Relaxed structures from a DFT study of CO adsorbed on N-terminated ε-TaN(10-11)

They can include metastable forms and reference structures, such as a clean host or a free molecule. Learned potentials proposed many of the starting structures, and made any amorphous part.

A slab (CN48OTa48), relaxed in rev-vdW-DF2 with the first 56 atoms held:
98
Lattice="10.7408 0 0 0 10.4199 0 0 0 25" pbc="T T F"
N 3.712 1.023 6
N 9.083 3.628 6
N 3.712 6.233 6
N 9.083 8.838 6
Ta 5.541 0 6.553
Ta 0.17 2.605 6.553
Ta 5.541 5.21 6.553
Ta 0.17 7.815 6.553
Ta 2.224 0 6.961
N 7.594 0.559 6.961
Ta 7.594 2.605 6.961
N 2.224 3.164 6.961
Ta 2.224 5.21 6.961
N 7.594 5.769 6.961
Ta 7.594 7.815 6.961
N 2.224 8.374 6.961
Ta 9.648 0 7.369
Ta 4.277 2.605 7.369
Ta 9.648 5.21 7.369
Ta 4.277 7.815 7.369
N 0.735 1.023 7.922
N 6.106 3.628 7.922
N 0.735 6.233 7.922
N 6.106 8.838 7.922
N 5.292 1.023 8.447
N 10.662 3.628 8.447
N 5.292 6.233 8.447
N 10.662 8.838 8.447
Ta 7.12 0 9
Ta 1.75 2.605 9
Ta 7.12 5.21 9
Ta 1.75 7.815 9
Ta 3.803 0 9.408
N 9.174 0.559 9.408
Ta 9.174 2.605 9.408
N 3.803 3.164 9.408
Ta 3.803 5.21 9.408
N 9.174 5.769 9.408
Ta 9.174 7.815 9.408
N 3.803 8.374 9.408
Ta 0.486 0 9.816
Ta 5.857 2.605 9.816
Ta 0.486 5.21 9.816
Ta 5.857 7.815 9.816
N 2.315 1.023 10.369
N 7.685 3.628 10.369
N 2.315 6.233 10.369
N 7.685 8.838 10.369
N 6.872 1.023 10.894
N 1.501 3.628 10.894
N 6.872 6.233 10.894
N 1.501 8.838 10.894
Ta 8.7 0 11.447
Ta 3.33 2.605 11.447
Ta 8.7 5.21 11.447
Ta 3.33 7.815 11.447
Ta 0.017 2.592 11.847
Ta 5.393 5.192 11.849
N 0.017 0.554 11.857
N 5.385 3.155 11.855
N 0.009 5.761 11.857
Ta 0.021 7.802 11.856
N 5.374 8.367 11.858
Ta 5.38 10.413 11.86
Ta 2.083 0.006 12.278
Ta 7.438 2.602 12.263
Ta 2.065 5.205 12.267
Ta 7.434 7.809 12.269
N 3.897 1.048 12.782
N 9.272 3.625 12.795
N 3.905 6.225 12.795
N 9.275 8.835 12.797
N 8.415 0.999 13.334
N 3.041 3.601 13.337
N 8.412 6.208 13.339
N 3.04 8.798 13.342
Ta 10.362 0.023 13.932
Ta 4.984 2.592 13.923
Ta 10.349 5.229 13.936
Ta 4.976 7.821 13.932
N 1.616 0.611 14.307
Ta 1.485 2.603 14.266
N 7.001 3.19 14.311
Ta 6.86 5.199 14.264
N 1.636 5.796 14.327
Ta 1.488 7.806 14.274
N 7.009 8.4 14.327
Ta 6.869 10.412 14.261
Ta 9.097 2.636 14.596
Ta 3.729 5.227 14.593
Ta 9.103 7.847 14.598
Ta 3.726 10.358 14.666
N 5.396 0.965 15.136
N 10.733 3.587 15.158
N 5.369 6.179 15.158
N 10.736 8.804 15.155
C 3.57 9.162 16.416
O 3.564 8.582 17.43

A slab (CN48OTa48), relaxed in rev-vdW-DF2 with the first 56 atoms held:
98
Lattice="10.7408 0 0 0 10.4199 0 0 0 25" pbc="T T F"
N 3.712 1.023 6
N 9.083 3.628 6
N 3.712 6.233 6
N 9.083 8.838 6
Ta 5.541 0 6.553
Ta 0.17 2.605 6.553
Ta 5.541 5.21 6.553
Ta 0.17 7.815 6.553
Ta 2.224 0 6.961
N 7.594 0.559 6.961
Ta 7.594 2.605 6.961
N 2.224 3.164 6.961
Ta 2.224 5.21 6.961
N 7.594 5.769 6.961
Ta 7.594 7.815 6.961
N 2.224 8.374 6.961
Ta 9.648 0 7.369
Ta 4.277 2.605 7.369
Ta 9.648 5.21 7.369
Ta 4.277 7.815 7.369
N 0.735 1.023 7.922
N 6.106 3.628 7.922
N 0.735 6.233 7.922
N 6.106 8.838 7.922
N 5.292 1.023 8.447
N 10.662 3.628 8.447
N 5.292 6.233 8.447
N 10.662 8.838 8.447
Ta 7.12 0 9
Ta 1.75 2.605 9
Ta 7.12 5.21 9
Ta 1.75 7.815 9
Ta 3.803 0 9.408
N 9.174 0.559 9.408
Ta 9.174 2.605 9.408
N 3.803 3.164 9.408
Ta 3.803 5.21 9.408
N 9.174 5.769 9.408
Ta 9.174 7.815 9.408
N 3.803 8.374 9.408
Ta 0.486 0 9.816
Ta 5.857 2.605 9.816
Ta 0.486 5.21 9.816
Ta 5.857 7.815 9.816
N 2.315 1.023 10.369
N 7.685 3.628 10.369
N 2.315 6.233 10.369
N 7.685 8.838 10.369
N 6.872 1.023 10.894
N 1.501 3.628 10.894
N 6.872 6.233 10.894
N 1.501 8.838 10.894
Ta 8.7 0 11.447
Ta 3.33 2.605 11.447
Ta 8.7 5.21 11.447
Ta 3.33 7.815 11.447
Ta 0.024 2.582 11.847
Ta 5.38 5.206 11.84
Ta 5.387 10.414 11.849
N 0.008 0.541 11.86
N 5.381 3.166 11.859
N 0.008 5.76 11.86
Ta 0.018 7.803 11.86
N 5.381 8.374 11.855
Ta 7.436 2.603 12.267
Ta 2.063 5.205 12.276
Ta 7.432 7.827 12.269
Ta 2.065 10.415 12.26
N 3.899 1.025 12.792
N 9.287 3.611 12.808
N 3.911 6.229 12.801
N 9.256 8.832 12.812
N 8.424 1.006 13.345
N 3.04 3.605 13.341
N 8.425 6.225 13.286
N 3.049 8.822 13.328
Ta 4.973 2.639 13.93
Ta 10.338 5.189 13.938
Ta 4.993 7.818 13.944
Ta 10.336 10.4 13.941
Ta 6.851 0.018 14.259
N 1.624 0.561 14.318
Ta 1.494 2.577 14.256
N 7.008 3.166 14.319
N 1.631 5.812 14.323
Ta 1.506 7.826 14.255
N 6.975 8.435 14.306
Ta 6.973 5.216 14.422
Ta 3.716 0.042 14.594
Ta 9.055 2.64 14.623
Ta 3.749 5.258 14.615
Ta 9.02 7.774 14.636
N 0.024 3.536 15.14
N 10.738 8.754 15.136
N 5.356 0.982 15.161
N 5.35 6.211 15.195
C 8.554 5.501 15.694
O 9.746 6.124 15.799

A slab (CN48OTa48), relaxed in rev-vdW-DF2 with the first 56 atoms held:
98
Lattice="10.7408 0 0 0 10.4199 0 0 0 25" pbc="T T F"
N 3.712 1.023 6
N 9.083 3.628 6
N 3.712 6.233 6
N 9.083 8.838 6
Ta 5.541 0 6.553
Ta 0.17 2.605 6.553
Ta 5.541 5.21 6.553
Ta 0.17 7.815 6.553
Ta 2.224 0 6.961
N 7.594 0.559 6.961
Ta 7.594 2.605 6.961
N 2.224 3.164 6.961
Ta 2.224 5.21 6.961
N 7.594 5.769 6.961
Ta 7.594 7.815 6.961
N 2.224 8.374 6.961
Ta 9.648 0 7.369
Ta 4.277 2.605 7.369
Ta 9.648 5.21 7.369
Ta 4.277 7.815 7.369
N 0.735 1.023 7.922
N 6.106 3.628 7.922
N 0.735 6.233 7.922
N 6.106 8.838 7.922
N 5.292 1.023 8.447
N 10.662 3.628 8.447
N 5.292 6.233 8.447
N 10.662 8.838 8.447
Ta 7.12 0 9
Ta 1.75 2.605 9
Ta 7.12 5.21 9
Ta 1.75 7.815 9
Ta 3.803 0 9.408
N 9.174 0.559 9.408
Ta 9.174 2.605 9.408
N 3.803 3.164 9.408
Ta 3.803 5.21 9.408
N 9.174 5.769 9.408
Ta 9.174 7.815 9.408
N 3.803 8.374 9.408
Ta 0.486 0 9.816
Ta 5.857 2.605 9.816
Ta 0.486 5.21 9.816
Ta 5.857 7.815 9.816
N 2.315 1.023 10.369
N 7.685 3.628 10.369
N 2.315 6.233 10.369
N 7.685 8.838 10.369
N 6.872 1.023 10.894
N 1.501 3.628 10.894
N 6.872 6.233 10.894
N 1.501 8.838 10.894
Ta 8.7 0 11.447
Ta 3.33 2.605 11.447
Ta 8.7 5.21 11.447
Ta 3.33 7.815 11.447
Ta 0.027 2.582 11.846
Ta 5.384 10.419 11.845
N 0.013 0.544 11.853
N 5.383 3.164 11.86
Ta 5.393 5.203 11.863
N 0.005 5.758 11.867
Ta 0.013 7.8 11.862
N 5.379 8.376 11.856
Ta 7.437 2.605 12.275
Ta 2.051 5.206 12.278
Ta 7.429 7.835 12.255
Ta 2.067 10.409 12.259
N 3.899 1.027 12.795
N 9.291 3.612 12.822
N 3.903 6.231 12.801
N 9.255 8.85 12.79
N 8.417 1.005 13.323
N 3.049 3.61 13.331
N 8.394 6.225 13.286
N 3.046 8.812 13.328
Ta 4.98 2.647 13.939
Ta 4.987 7.845 13.942
Ta 10.345 10.394 13.923
Ta 10.302 5.194 14.01
Ta 1.521 2.544 14.244
Ta 6.846 0.031 14.262
N 1.631 0.531 14.317
N 7.021 3.208 14.348
N 1.628 5.8 14.335
Ta 1.494 7.812 14.26
N 6.97 8.466 14.278
Ta 6.902 5.226 14.359
Ta 3.726 0.034 14.592
Ta 9.108 2.567 14.612
Ta 3.738 5.252 14.605
Ta 9.047 7.768 14.616
N 0.046 3.451 15.136
N 10.725 8.743 15.146
N 5.352 1 15.163
N 5.338 6.218 15.174
C 9.172 5.71 15.677
O 8.134 6.447 16.03

A slab (CN48OTa48), relaxed in rev-vdW-DF2 with the first 56 atoms held:
98
Lattice="10.7408 0 0 0 10.4199 0 0 0 25" pbc="T T F"
N 3.712 1.023 6
N 9.083 3.628 6
N 3.712 6.233 6
N 9.083 8.838 6
Ta 5.541 0 6.553
Ta 0.17 2.605 6.553
Ta 5.541 5.21 6.553
Ta 0.17 7.815 6.553
Ta 2.224 0 6.961
N 7.594 0.559 6.961
Ta 7.594 2.605 6.961
N 2.224 3.164 6.961
Ta 2.224 5.21 6.961
N 7.594 5.769 6.961
Ta 7.594 7.815 6.961
N 2.224 8.374 6.961
Ta 9.648 0 7.369
Ta 4.277 2.605 7.369
Ta 9.648 5.21 7.369
Ta 4.277 7.815 7.369
N 0.735 1.023 7.922
N 6.106 3.628 7.922
N 0.735 6.233 7.922
N 6.106 8.838 7.922
N 5.292 1.023 8.447
N 10.662 3.628 8.447
N 5.292 6.233 8.447
N 10.662 8.838 8.447
Ta 7.12 0 9
Ta 1.75 2.605 9
Ta 7.12 5.21 9
Ta 1.75 7.815 9
Ta 3.803 0 9.408
N 9.174 0.559 9.408
Ta 9.174 2.605 9.408
N 3.803 3.164 9.408
Ta 3.803 5.21 9.408
N 9.174 5.769 9.408
Ta 9.174 7.815 9.408
N 3.803 8.374 9.408
Ta 0.486 0 9.816
Ta 5.857 2.605 9.816
Ta 0.486 5.21 9.816
Ta 5.857 7.815 9.816
N 2.315 1.023 10.369
N 7.685 3.628 10.369
N 2.315 6.233 10.369
N 7.685 8.838 10.369
N 6.872 1.023 10.894
N 1.501 3.628 10.894
N 6.872 6.233 10.894
N 1.501 8.838 10.894
Ta 8.7 0 11.447
Ta 3.33 2.605 11.447
Ta 8.7 5.21 11.447
Ta 3.33 7.815 11.447
Ta 0.027 2.579 11.845
Ta 5.369 5.202 11.825
N 0.007 0.54 11.858
N 5.382 3.16 11.851
N 0.009 5.767 11.852
Ta 0.017 7.81 11.863
N 5.383 8.368 11.856
Ta 5.391 10.409 11.851
Ta 7.45 2.59 12.27
Ta 2.069 5.212 12.267
Ta 7.435 7.824 12.267
Ta 2.065 10.412 12.26
N 3.898 1.019 12.791
N 9.304 3.619 12.814
N 3.913 6.231 12.793
N 9.261 8.835 12.815
N 3.04 3.611 13.332
N 8.413 6.23 13.319
N 3.059 8.822 13.319
N 8.434 1.02 13.404
Ta 4.948 2.633 13.92
Ta 10.38 5.204 13.918
Ta 4.99 7.821 13.937
Ta 10.338 10.389 13.939
Ta 1.52 2.549 14.238
Ta 6.859 0.011 14.265
N 1.623 0.521 14.324
N 6.947 3.192 14.264
Ta 6.888 5.185 14.32
N 1.651 5.838 14.313
Ta 1.519 7.839 14.256
N 7.004 8.412 14.325
Ta 3.724 0.029 14.592
Ta 3.737 5.255 14.61
Ta 9.03 7.781 14.639
Ta 9.045 2.825 14.707
N 5.367 0.988 15.149
N 0.129 3.563 15.12
N 5.36 6.193 15.181
N 10.728 8.739 15.15
C 8.646 4.966 15.536
O 9.606 5.984 15.731

A slab (CN48OTa48), relaxed in rev-vdW-DF2 with the first 56 atoms held:
98
Lattice="10.7408 0 0 0 10.4199 0 0 0 25" pbc="T T F"
N 3.712 1.023 6
N 9.083 3.628 6
N 3.712 6.233 6
N 9.083 8.838 6
Ta 5.541 0 6.553
Ta 0.17 2.605 6.553
Ta 5.541 5.21 6.553
Ta 0.17 7.815 6.553
Ta 2.224 0 6.961
N 7.594 0.559 6.961
Ta 7.594 2.605 6.961
N 2.224 3.164 6.961
Ta 2.224 5.21 6.961
N 7.594 5.769 6.961
Ta 7.594 7.815 6.961
N 2.224 8.374 6.961
Ta 9.648 0 7.369
Ta 4.277 2.605 7.369
Ta 9.648 5.21 7.369
Ta 4.277 7.815 7.369
N 0.735 1.023 7.922
N 6.106 3.628 7.922
N 0.735 6.233 7.922
N 6.106 8.838 7.922
N 5.292 1.023 8.447
N 10.662 3.628 8.447
N 5.292 6.233 8.447
N 10.662 8.838 8.447
Ta 7.12 0 9
Ta 1.75 2.605 9
Ta 7.12 5.21 9
Ta 1.75 7.815 9
Ta 3.803 0 9.408
N 9.174 0.559 9.408
Ta 9.174 2.605 9.408
N 3.803 3.164 9.408
Ta 3.803 5.21 9.408
N 9.174 5.769 9.408
Ta 9.174 7.815 9.408
N 3.803 8.374 9.408
Ta 0.486 0 9.816
Ta 5.857 2.605 9.816
Ta 0.486 5.21 9.816
Ta 5.857 7.815 9.816
N 2.315 1.023 10.369
N 7.685 3.628 10.369
N 2.315 6.233 10.369
N 7.685 8.838 10.369
N 6.872 1.023 10.894
N 1.501 3.628 10.894
N 6.872 6.233 10.894
N 1.501 8.838 10.894
Ta 8.7 0 11.447
Ta 3.33 2.605 11.447
Ta 8.7 5.21 11.447
Ta 3.33 7.815 11.447
Ta 5.386 5.204 11.839
N 5.385 8.376 11.849
Ta 5.384 10.417 11.848
N 0.01 0.541 11.861
Ta 0.023 2.582 11.851
N 5.383 3.167 11.86
N 0.012 5.763 11.854
Ta 0.006 7.809 11.852
Ta 7.436 2.604 12.274
Ta 2.072 5.208 12.27
Ta 7.445 7.824 12.264
Ta 2.064 10.411 12.264
N 3.897 1.028 12.795
N 9.28 3.617 12.79
N 3.913 6.231 12.796
N 9.256 8.841 12.814
N 8.423 1 13.342
N 3.044 3.606 13.34
N 8.411 6.205 13.283
N 3.04 8.81 13.344
Ta 4.986 2.65 13.94
Ta 10.351 5.2 13.921
Ta 4.994 7.829 13.934
Ta 10.352 10.393 13.935
Ta 6.841 0.027 14.254
N 1.623 0.571 14.318
Ta 1.496 2.59 14.263
N 1.632 5.805 14.32
Ta 1.456 7.812 14.26
N 6.979 8.449 14.29
N 7.037 3.165 14.372
Ta 7.002 5.24 14.469
Ta 3.716 0.042 14.59
Ta 9.074 2.645 14.604
Ta 3.76 5.257 14.606
Ta 8.994 7.733 14.712
N 0.014 3.574 15.145
N 5.349 0.989 15.16
N 5.346 6.242 15.185
N 10.715 8.743 15.154
C 8.096 6.144 15.994
O 8.485 7.08 16.736
